Relaxed structures from a DFT study of a vacancy of O at the 180° domain wall on (010) in polar orthorhombic (Pca21) HfO2

They can include metastable forms and reference structures, such as a clean host or a free molecule. Learned potentials proposed many of the starting structures, and made any amorphous part.

The defect with the wall at one place (Hf112O223, charge +2), relaxed in r2SCAN+rVV10:
335
Lattice="10.0866 5.2312 0 0 10.4624 0 0.0001 0.0002 35.0619" pbc="T T T"
O 1.265 1.245 0.228
O 1.265 6.476 0.23
O 6.309 6.476 0.232
O 3.787 6.591 0.23
O 8.832 6.59 0.228
O 6.309 11.709 0.233
O 3.787 11.822 0.23
O 8.832 11.822 0.23
Hf 0.04 2.792 1.167
Hf 5.083 2.793 1.168
Hf 2.561 5.046 1.167
Hf 7.605 5.046 1.169
Hf 0.039 8.023 1.167
Hf 5.083 8.024 1.167
Hf 2.56 10.277 1.168
Hf 7.605 10.278 1.169
O 1.912 3.276 2.11
O 4.434 4.565 2.111
O 1.912 8.507 2.11
O 6.956 8.508 2.112
O 4.434 9.796 2.111
O 9.479 9.796 2.111
O 6.956 13.739 2.112
O 9.479 15.027 2.111
O 1.916 5.897 2.888
O 6.959 5.897 2.89
O 4.437 7.177 2.889
O 9.479 7.177 2.888
O 1.915 11.129 2.888
O 6.959 11.128 2.89
O 4.437 12.408 2.889
O 9.48 12.408 2.888
Hf 0.05 0.175 3.849
Hf 2.572 2.438 3.85
Hf 0.05 5.407 3.849
Hf 5.093 5.407 3.849
Hf 2.572 7.669 3.85
Hf 5.093 10.637 3.849
Hf 7.615 7.67 3.85
Hf 7.615 12.901 3.85
O 3.829 3.857 4.79
O 1.308 3.99 4.79
O 6.351 3.99 4.79
O 3.829 9.088 4.79
O 8.872 9.088 4.79
O 1.308 9.221 4.79
O 6.351 9.221 4.79
O 8.872 14.32 4.79
O 1.306 1.375 5.221
O 3.828 6.473 5.222
O 8.872 6.473 5.222
O 1.306 6.606 5.221
O 6.349 6.606 5.222
O 3.828 11.704 5.221
O 8.872 11.704 5.222
O 6.349 11.837 5.222
Hf 0.048 2.793 6.165
Hf 5.092 2.793 6.166
Hf 2.57 5.056 6.166
Hf 7.613 5.057 6.166
Hf 0.048 8.025 6.165
Hf 5.092 8.024 6.166
Hf 2.57 10.288 6.166
Hf 7.613 10.288 6.166
O 1.911 3.286 7.123
O 4.434 4.566 7.123
O 1.911 8.517 7.123
O 6.955 8.517 7.123
O 4.434 9.797 7.123
O 9.477 9.797 7.123
O 6.955 13.748 7.123
O 9.477 15.028 7.122
O 1.906 5.898 7.901
O 6.949 5.898 7.901
O 4.426 7.187 7.901
O 9.47 7.186 7.9
O 1.906 11.13 7.901
O 6.949 11.13 7.901
O 4.426 12.418 7.901
O 9.47 12.418 7.9
Hf 0.031 0.186 8.847
Hf 2.552 2.439 8.848
Hf 0.031 5.417 8.847
Hf 5.074 5.417 8.847
Hf 2.552 7.67 8.849
Hf 7.596 7.67 8.848
Hf 5.073 10.648 8.848
Hf 7.595 12.901 8.848
O 1.255 3.871 9.782
O 6.298 3.871 9.781
O 3.775 3.987 9.781
O 1.255 9.103 9.782
O 6.298 9.102 9.781
O 3.776 9.218 9.781
O 8.82 9.218 9.78
O 8.819 14.449 9.78
O 1.282 1.375 10.237
O 3.804 6.484 10.238
O 8.848 6.484 10.237
O 1.282 6.606 10.237
O 6.325 6.606 10.236
O 3.804 11.715 10.239
O 8.848 11.715 10.237
O 6.325 11.837 10.236
Hf 5.024 2.803 11.146
Hf 2.502 5.058 11.148
Hf 7.546 5.058 11.147
Hf 5.024 8.034 11.147
Hf 10.067 8.034 11.147
Hf 2.502 10.29 11.149
Hf 7.546 10.289 11.147
Hf 10.067 13.265 11.147
O 3.155 3.294 12.125
O 0.63 4.571 12.121
O 5.674 4.571 12.12
O 3.152 8.524 12.121
O 8.196 8.522 12.119
O 0.629 9.802 12.121
O 5.673 9.802 12.119
O 8.194 13.753 12.117
O 0.614 1.96 12.895
O 3.129 5.906 12.895
O 8.176 5.906 12.892
O 0.61 7.192 12.895
O 5.652 7.189 12.893
O 3.129 11.137 12.897
O 8.175 11.134 12.894
O 5.652 12.42 12.892
Hf 2.472 2.451 13.834
Hf 4.99 5.415 13.827
Hf 10.038 5.423 13.829
Hf 2.467 7.681 13.828
Hf 7.514 7.681 13.828
Hf 4.991 10.649 13.827
Hf 10.037 10.647 13.831
Hf 7.514 12.91 13.826
O 1.22 3.862 14.806
O 6.26 3.859 14.8
O 3.739 4.005 14.812
O 1.219 9.101 14.807
O 6.262 9.097 14.799
O 3.738 9.237 14.806
O 8.787 9.235 14.803
O 8.785 14.467 14.798
O 1.204 1.249 15.237
O 1.205 6.479 15.227
O 6.247 6.474 15.222
O 3.724 6.626 15.225
O 8.773 6.628 15.218
O 6.248 11.704 15.224
O 3.725 11.856 15.232
O 8.772 11.86 15.221
Hf 7.516 5.067 16.141
Hf 4.987 8.034 16.138
Hf 7.519 10.306 16.148
Hf 10.036 13.271 16.146
Hf 4.997 2.797 16.153
Hf 2.471 5.076 16.154
Hf 10.038 8.029 16.159
Hf 2.47 10.304 16.159
O 0.62 4.567 17.137
O 8.195 8.544 17.142
O 3.162 3.326 17.177
O 5.684 4.546 17.16
O 3.161 8.556 17.166
O 0.627 9.799 17.161
O 5.688 9.774 17.163
O 8.205 13.78 17.156
O 0.618 1.961 17.93
O 3.122 5.926 17.897
O 8.191 5.916 17.861
O 0.63 7.209 17.891
O 5.635 7.16 17.873
O 3.121 11.158 17.902
O 8.187 11.166 17.88
O 5.658 12.402 17.886
Hf 2.467 2.463 18.849
Hf 4.962 5.396 18.839
Hf 10.02 5.423 18.844
Hf 7.442 7.671 18.782
Hf 4.974 10.639 18.838
Hf 10.036 10.705 18.803
Hf 7.492 12.927 18.832
Hf 2.471 7.7 18.856
O 6.249 3.845 19.839
O 1.194 3.916 19.778
O 1.208 9.118 19.846
O 6.25 9.071 19.833
O 3.734 9.242 19.835
O 8.761 9.278 19.787
O 8.767 14.502 19.849
O 3.72 4.015 19.857
O 6.218 6.441 20.214
O 3.707 6.631 20.241
O 8.711 6.658 20.164
O 6.226 11.692 20.227
O 3.711 11.868 20.23
O 8.753 11.898 20.232
O 1.186 6.469 20.256
O 1.159 1.31 20.363
Hf 9.92 8.121 20.984
Hf 4.994 2.787 21.191
Hf 2.466 5.064 21.19
Hf 7.511 5.088 21.178
Hf 4.991 8.011 21.183
Hf 2.492 10.312 21.203
Hf 7.475 10.325 21.187
Hf 10.034 13.27 21.185
O 3.198 3.32 22.207
O 5.745 4.528 22.209
O 3.183 8.56 22.202
O 8.222 8.569 22.163
O 0.689 9.829 22.227
O 5.682 9.773 22.186
O 8.268 13.837 22.25
O 0.689 4.296 22.263
O 8.417 6.036 22.804
O 3.187 5.915 22.89
O 0.662 7.098 22.857
O 5.748 7.13 22.866
O 3.152 11.221 22.895
O 8.229 11.16 22.871
O 5.683 12.377 22.9
Hf 9.946 5.2 23.947
Hf 5.015 5.406 23.884
Hf 2.476 7.655 23.88
Hf 7.524 7.68 23.88
Hf 4.983 10.611 23.889
Hf 10.039 10.61 23.876
Hf 7.492 12.878 23.884
Hf 2.645 2.517 23.969
O 1.228 3.78 24.833
O 6.242 9.054 24.838
O 8.776 9.214 24.823
O 3.7 9.256 24.847
O 1.196 1.219 24.906
O 6.252 3.824 24.86
O 3.764 4.021 24.875
O 1.177 8.976 24.871
O 8.727 14.41 24.894
O 1.208 6.399 25.233
O 6.271 6.448 25.233
O 3.739 6.627 25.243
O 8.782 6.572 25.245
O 6.255 11.662 25.247
O 8.776 11.819 25.234
O 3.749 11.858 25.294
Hf 4.988 8.017 26.233
Hf 10.027 8.002 26.207
Hf 2.437 10.279 26.227
Hf 7.518 10.275 26.233
Hf 5.033 2.778 26.271
Hf 2.473 5.06 26.256
Hf 7.494 5.053 26.271
Hf 10.018 13.179 26.264
O 0.602 9.784 27.141
O 3.18 3.297 27.192
O 0.637 4.525 27.182
O 5.684 4.544 27.211
O 3.145 8.547 27.184
O 8.224 8.512 27.181
O 5.7 9.763 27.199
O 8.194 13.743 27.213
O 0.719 1.865 27.818
O 3.184 5.926 27.917
O 8.22 5.918 27.929
O 0.675 7.136 27.923
O 5.697 7.147 27.91
O 3.185 11.132 27.9
O 8.237 11.144 27.907
O 5.711 12.37 27.936
Hf 2.501 2.427 28.907
Hf 5.013 5.398 28.941
Hf 10.051 5.387 28.911
Hf 2.501 7.671 28.929
Hf 7.527 7.674 28.921
Hf 5.012 10.615 28.923
Hf 10.059 10.611 28.924
Hf 7.538 12.889 28.942
O 1.219 3.823 29.835
O 1.219 9.07 29.833
O 8.783 9.221 29.847
O 6.268 3.836 29.857
O 3.743 3.993 29.851
O 6.262 9.067 29.857
O 3.742 9.223 29.854
O 8.791 14.453 29.853
O 1.23 1.226 30.24
O 1.241 6.457 30.268
O 6.283 6.462 30.273
O 3.761 6.603 30.275
O 8.806 6.605 30.258
O 6.278 11.683 30.28
O 3.755 11.834 30.262
O 8.808 11.824 30.273
Hf 5.006 2.782 31.248
Hf 2.485 5.044 31.248
Hf 7.532 5.046 31.248
Hf 10.051 8.011 31.243
Hf 2.482 10.283 31.244
Hf 10.055 13.245 31.244
Hf 5.007 8.017 31.255
Hf 7.53 10.275 31.252
O 3.146 3.272 32.18
O 0.622 4.558 32.173
O 5.669 4.559 32.181
O 3.14 8.508 32.178
O 8.192 8.5 32.18
O 0.624 9.792 32.173
O 5.67 9.788 32.187
O 8.193 13.733 32.179
O 0.652 1.934 32.944
O 3.169 11.126 32.948
O 3.166 5.894 32.951
O 8.212 5.895 32.952
O 0.644 7.17 32.952
O 5.688 7.17 32.957
O 8.208 11.123 32.956
O 5.687 12.403 32.956
Hf 2.516 2.429 33.929
Hf 5.037 5.404 33.93
Hf 10.08 5.404 33.927
Hf 2.514 7.661 33.928
Hf 7.558 7.661 33.931
Hf 5.037 10.637 33.931
Hf 10.079 10.636 33.927
Hf 7.558 12.893 33.929
O 3.815 3.857 34.837
O 1.294 3.979 34.833
O 6.338 3.98 34.838
O 3.815 9.088 34.836
O 8.859 9.088 34.837
O 1.294 9.211 34.834
O 6.338 9.211 34.838
O 8.859 14.32 34.837

The defect with the wall at one place (Hf112O223, charge +2), relaxed in r2SCAN+rVV10:
335
Lattice="10.0866 5.2312 0 0 10.4624 0 0.0001 0.0002 35.0619" pbc="T T T"
O 1.299 1.252 0.228
O 1.299 6.483 0.228
O 6.343 6.484 0.23
O 3.822 6.606 0.227
O 8.865 6.606 0.228
O 6.343 11.714 0.229
O 3.821 11.837 0.227
O 8.865 11.837 0.228
Hf 0.079 2.803 1.138
Hf 5.123 2.803 1.137
Hf 2.601 5.057 1.137
Hf 7.645 5.058 1.139
Hf 0.08 8.034 1.137
Hf 5.123 8.034 1.137
Hf 2.601 10.289 1.137
Hf 7.645 10.288 1.139
O 1.951 3.291 2.109
O 4.475 4.571 2.109
O 1.953 8.521 2.107
O 6.992 8.525 2.115
O 4.474 9.802 2.11
O 9.517 9.802 2.111
O 6.995 13.755 2.111
O 9.518 15.033 2.111
O 1.972 5.903 2.884
O 7.018 5.905 2.888
O 4.495 7.188 2.883
O 9.533 7.191 2.885
O 1.971 11.137 2.882
O 7.018 11.137 2.886
O 4.496 12.421 2.884
O 9.538 12.423 2.885
Hf 0.11 0.191 3.819
Hf 2.633 2.449 3.819
Hf 0.11 5.416 3.821
Hf 5.156 5.417 3.818
Hf 2.633 7.678 3.816
Hf 7.675 7.682 3.824
Hf 5.157 10.646 3.818
Hf 7.68 12.913 3.819
O 3.885 3.866 4.79
O 1.36 4.003 4.793
O 6.409 4.006 4.796
O 3.887 9.09 4.79
O 8.927 9.093 4.797
O 1.363 9.236 4.788
O 6.408 9.237 4.803
O 8.928 14.332 4.797
O 1.375 1.397 5.208
O 3.899 6.473 5.214
O 8.943 6.48 5.227
O 1.375 6.629 5.212
O 6.421 6.625 5.223
O 3.9 11.705 5.212
O 8.942 11.71 5.217
O 6.423 11.857 5.215
Hf 0.109 2.798 6.149
Hf 5.159 2.803 6.128
Hf 2.628 5.074 6.138
Hf 7.677 5.073 6.149
Hf 0.111 8.039 6.137
Hf 5.15 8.028 6.144
Hf 2.631 10.299 6.131
Hf 7.676 10.307 6.145
O 1.951 3.314 7.133
O 1.942 8.549 7.146
O 9.527 9.798 7.128
O 4.458 4.543 7.153
O 6.984 8.557 7.167
O 4.462 9.777 7.151
O 6.985 13.787 7.156
O 9.52 15.029 7.151
O 1.96 5.935 7.87
O 7.025 5.928 7.892
O 4.488 7.171 7.876
O 9.528 7.191 7.92
O 1.955 11.148 7.851
O 7.024 11.158 7.887
O 4.511 12.391 7.863
O 9.516 12.439 7.881
Hf 0.127 0.192 8.834
Hf 2.704 2.44 8.773
Hf 5.172 5.407 8.828
Hf 0.11 5.474 8.793
Hf 2.655 7.696 8.822
Hf 7.68 7.694 8.84
Hf 5.185 10.627 8.829
Hf 7.676 12.931 8.846
O 3.897 3.84 9.824
O 1.385 4.048 9.779
O 6.413 4.011 9.825
O 3.898 9.076 9.829
O 8.953 9.147 9.768
O 6.427 9.246 9.848
O 1.379 9.272 9.839
O 8.938 14.349 9.836
O 1.435 1.427 10.155
O 3.921 6.46 10.218
O 6.435 6.637 10.22
O 1.393 6.667 10.222
O 3.929 11.673 10.204
O 8.961 11.701 10.246
O 6.439 11.862 10.232
O 8.988 6.542 10.354
Hf 0.227 2.89 10.975
Hf 5.155 2.78 11.173
Hf 2.672 5.094 11.177
Hf 7.654 5.081 11.194
Hf 0.113 8.039 11.176
Hf 5.152 8.017 11.181
Hf 2.636 10.319 11.169
Hf 7.68 10.295 11.181
O 1.925 3.337 12.154
O 4.464 4.542 12.177
O 1.878 8.605 12.239
O 6.947 8.552 12.199
O 4.402 9.76 12.199
O 6.964 13.792 12.193
O 9.457 15.061 12.218
O 9.456 9.526 12.254
O 1.731 11.266 12.796
O 9.483 12.329 12.847
O 1.915 5.929 12.861
O 6.993 5.99 12.885
O 4.461 7.147 12.889
O 6.959 11.147 12.88
O 4.399 12.362 12.857
Hf 2.622 2.449 13.871
Hf 0.106 5.38 13.867
Hf 5.162 5.38 13.879
Hf 2.653 7.647 13.874
Hf 0.2 10.432 13.938
Hf 5.13 10.638 13.874
Hf 7.67 12.887 13.871
Hf 7.501 7.749 13.96
O 3.904 3.823 14.829
O 1.369 3.983 14.813
O 6.446 4.025 14.838
O 8.917 9.012 14.825
O 8.949 6.452 14.896
O 3.893 9.056 14.851
O 1.417 9.179 14.884
O 6.381 9.253 14.866
O 8.968 14.209 14.862
O 1.363 1.341 15.236
O 3.891 6.431 15.237
O 1.369 6.588 15.225
O 8.937 11.631 15.224
O 3.875 11.68 15.223
O 6.407 11.86 15.233
O 6.396 6.628 15.284
Hf 0.118 2.771 16.198
Hf 5.158 2.786 16.224
Hf 2.628 5.044 16.224
Hf 7.708 5.049 16.218
Hf 7.672 10.292 16.247
Hf 0.127 7.948 16.255
Hf 5.112 8.009 16.262
Hf 2.651 10.285 16.261
O 9.542 15.014 17.132
O 1.921 3.282 17.172
O 4.444 4.532 17.19
O 1.95 8.513 17.204
O 6.964 8.529 17.184
O 4.46 9.775 17.202
O 9.507 9.756 17.173
O 7 13.78 17.175
O 9.425 7.095 17.807
O 1.906 5.914 17.897
O 6.958 5.901 17.889
O 4.432 7.138 17.926
O 1.924 11.15 17.919
O 6.959 11.158 17.907
O 4.446 12.378 17.899
O 9.469 12.367 17.913
Hf 0.093 0.156 18.902
Hf 2.618 2.443 18.911
Hf 0.086 5.38 18.915
Hf 5.133 5.384 18.914
Hf 2.607 7.658 18.933
Hf 7.643 7.659 18.897
Hf 5.131 10.63 18.931
Hf 7.644 12.902 18.919
O 3.883 3.836 19.848
O 1.362 3.99 19.838
O 6.403 3.992 19.845
O 3.877 9.067 19.848
O 8.926 9.054 19.826
O 1.354 9.223 19.844
O 6.402 9.225 19.842
O 8.926 14.302 19.824
O 1.339 1.374 20.248
O 8.915 6.458 20.23
O 3.867 6.452 20.27
O 1.337 6.593 20.264
O 6.389 6.603 20.253
O 3.862 11.694 20.263
O 8.904 11.688 20.259
O 6.384 11.835 20.266
Hf 0.094 2.78 21.233
Hf 5.138 2.786 21.246
Hf 2.615 5.044 21.243
Hf 7.663 5.053 21.235
Hf 0.09 8.014 21.235
Hf 5.138 8.013 21.239
Hf 2.612 10.278 21.238
Hf 7.66 10.275 21.239
O 1.952 3.269 22.171
O 4.475 4.557 22.178
O 1.952 8.502 22.17
O 6.999 8.503 22.171
O 4.475 9.79 22.172
O 9.522 9.789 22.164
O 7.004 13.739 22.169
O 9.521 15.023 22.163
O 1.936 5.892 22.947
O 6.976 5.895 22.939
O 4.457 7.172 22.947
O 9.493 7.165 22.935
O 1.933 11.126 22.942
O 6.978 11.125 22.941
O 4.457 12.401 22.948
O 9.5 12.401 22.943
Hf 0.065 0.173 23.918
Hf 2.587 2.43 23.922
Hf 0.065 5.404 23.918
Hf 5.108 5.406 23.922
Hf 2.587 7.661 23.92
Hf 7.629 7.66 23.92
Hf 5.108 10.635 23.921
Hf 7.63 12.892 23.919
O 1.286 3.857 24.828
O 6.33 3.857 24.827
O 3.807 3.98 24.829
O 1.286 9.088 24.827
O 6.33 9.088 24.828
O 3.807 9.211 24.828
O 8.851 9.21 24.824
O 8.851 14.442 24.825
O 1.313 1.359 25.281
O 3.836 6.477 25.286
O 8.88 6.477 25.281
O 1.313 6.591 25.282
O 6.358 6.591 25.283
O 3.835 11.708 25.285
O 8.88 11.707 25.282
O 6.357 11.822 25.282
Hf 0.018 2.792 26.22
Hf 5.062 2.792 26.22
Hf 2.54 5.047 26.222
Hf 7.584 5.046 26.221
Hf 0.019 8.023 26.22
Hf 5.062 8.024 26.22
Hf 2.54 10.277 26.222
Hf 7.584 10.277 26.22
O 3.188 3.276 27.164
O 0.665 4.565 27.163
O 5.71 4.565 27.163
O 3.188 8.507 27.164
O 8.232 8.507 27.162
O 0.665 9.796 27.163
O 5.71 9.796 27.164
O 8.232 13.738 27.163
O 0.665 1.946 27.941
O 3.185 5.897 27.943
O 8.229 5.897 27.941
O 0.665 7.177 27.941
O 5.708 7.177 27.942
O 3.185 11.128 27.943
O 8.229 11.128 27.941
O 5.708 12.408 27.942
Hf 0.009 0.175 28.902
Hf 2.53 2.438 28.903
Hf 0.009 5.407 28.902
Hf 5.052 5.406 28.902
Hf 2.53 7.669 28.903
Hf 7.573 7.669 28.903
Hf 5.052 10.637 28.902
Hf 7.573 12.9 28.903
O 1.273 3.857 29.843
O 6.316 3.857 29.843
O 3.795 3.99 29.843
O 1.273 9.088 29.843
O 6.317 9.088 29.843
O 3.795 9.221 29.843
O 8.838 9.221 29.842
O 8.838 14.452 29.842
O 1.274 1.242 30.274
O 1.274 6.473 30.274
O 6.317 6.473 30.274
O 3.796 6.606 30.274
O 8.839 6.606 30.274
O 6.317 11.704 30.274
O 3.796 11.837 30.275
O 8.839 11.837 30.274
Hf 0.011 2.793 31.218
Hf 5.054 2.793 31.218
Hf 2.532 5.056 31.219
Hf 7.576 5.056 31.219
Hf 0.01 8.024 31.218
Hf 5.054 8.024 31.218
Hf 2.532 10.288 31.219
Hf 7.576 10.288 31.219
O 3.19 3.285 32.175
O 0.668 4.566 32.175
O 5.711 4.566 32.175
O 3.19 8.517 32.175
O 8.234 8.517 32.176
O 0.668 9.797 32.175
O 5.711 9.797 32.175
O 8.234 13.748 32.176
O 0.676 1.955 32.953
O 3.197 5.898 32.953
O 8.24 5.898 32.953
O 0.676 7.187 32.953
O 5.719 7.187 32.954
O 3.197 11.129 32.953
O 8.24 11.129 32.954
O 5.719 12.418 32.954
Hf 0.029 0.186 33.9
Hf 2.551 2.438 33.901
Hf 0.029 5.417 33.9
Hf 5.073 5.417 33.901
Hf 2.551 7.67 33.901
Hf 7.594 7.67 33.901
Hf 5.073 10.648 33.9
Hf 7.594 12.901 33.902
O 3.849 3.871 34.833
O 1.327 3.987 34.833
O 6.371 3.987 34.833
O 3.849 9.102 34.833
O 8.892 9.102 34.835
O 1.327 9.218 34.832
O 6.372 9.218 34.834
O 8.892 14.334 34.834
